Relaxed crystal structures

NaLi8NSe3 (Pm-3m), relaxed in r2SCAN:
{"group": "Pm-3m", "cell": {"a": 5.796}, "sites": [["Na", "1a", 0, 0, 0], ["Li", "8g", 0.2898, 0.2898, 0.2898], ["N", "1b", 0.5, 0.5, 0.5], ["Se", "3d", 0.5, 0, 0]]}

LiBeN (P21/c), relaxed in r2SCAN:
{"group": "P2_1/c", "cell": {"a": 4.518, "b": 4.722, "c": 5.777, "beta": 125.09}, "sites": [["Li", "4e", 0.1763, 0.042, 0.4119], ["Be", "4e", 0.4189, 0.6073, 0.6071], ["N", "4e", 0.3482, 0.6958, 0.3001]]}

Li2ZrN2 (P-3m1), relaxed in r2SCAN:
{"group": "P-3m1", "cell": {"a": 3.279, "c": 5.428}, "sites": [["Li", "2d", "1/3", "2/3", 0.3842], ["Zr", "1a", 0, 0, 0], ["N", "2d", "1/3", "2/3", 0.777]]}

Li2MgZnN2 (R3m), relaxed in r2SCAN:
{"group": "R3m", "cell": {"a": 3.476, "c": 16.983}, "sites": [["Li", "3a", 0, 0, 0], ["Li", "3a", 0, 0, 0.4912], ["Mg", "3a", 0, 0, 0.244], ["Zn", "3a", 0, 0, 0.7467], ["N", "3a", 0, 0, 0.3699], ["N", "3a", 0, 0, 0.8702]]}

Li3SrCuN2 (I41md), relaxed in r2SCAN:
{"group": "I4_1md", "cell": {"a": 3.716, "c": 27.363}, "sites": [["Li", "4a", 0, 0, 0], ["Li", "4a", 0, 0, 0.2058], ["Li", "4a", 0, 0, 0.5262], ["Sr", "4a", 0, 0, 0.101], ["Cu", "4a", 0, 0, 0.6746], ["N", "4a", 0, 0, 0.2839], ["N", "4a", 0, 0, 0.9214]]}

Li3CaCuN2 (Imma), relaxed in r2SCAN:
{"group": "Imma", "cell": {"a": 3.623, "b": 3.79, "c": 25.942}, "sites": [["Li", "4e", 0, 0.25, 0.0222], ["Li", "4e", 0, 0.25, 0.228], ["Li", "4e", 0, 0.25, 0.692], ["Ca", "4e", 0, 0.25, 0.1259], ["Cu", "4e", 0, 0.25, 0.5575], ["N", "4e", 0, 0.25, 0.3095], ["N", "4e", 0, 0.25, 0.9392]]}

Li3SrCuN2 (Imma), relaxed in r2SCAN:
{"group": "Imma", "cell": {"a": 3.655, "b": 3.839, "c": 27.367}, "sites": [["Li", "4e", 0, 0.25, 0.0216], ["Li", "4e", 0, 0.25, 0.2281], ["Li", "4e", 0, 0.25, 0.698], ["Sr", "4e", 0, 0.25, 0.1257], ["Cu", "4e", 0, 0.25, 0.5553], ["N", "4e", 0, 0.25, 0.3059], ["N", "4e", 0, 0.25, 0.944]]}

Li2MgZnN2 (I-42d), relaxed in r2SCAN:
{"group": "I-42d", "cell": {"a": 4.908, "c": 9.825}, "sites": [["Mg", "4a", 0, 0, 0], ["Zn", "4b", 0, 0, 0.5], ["N", "8d", 0.2484, 0.25, 0.125], ["Li", "8c", 0, 0, 0.2555]]}
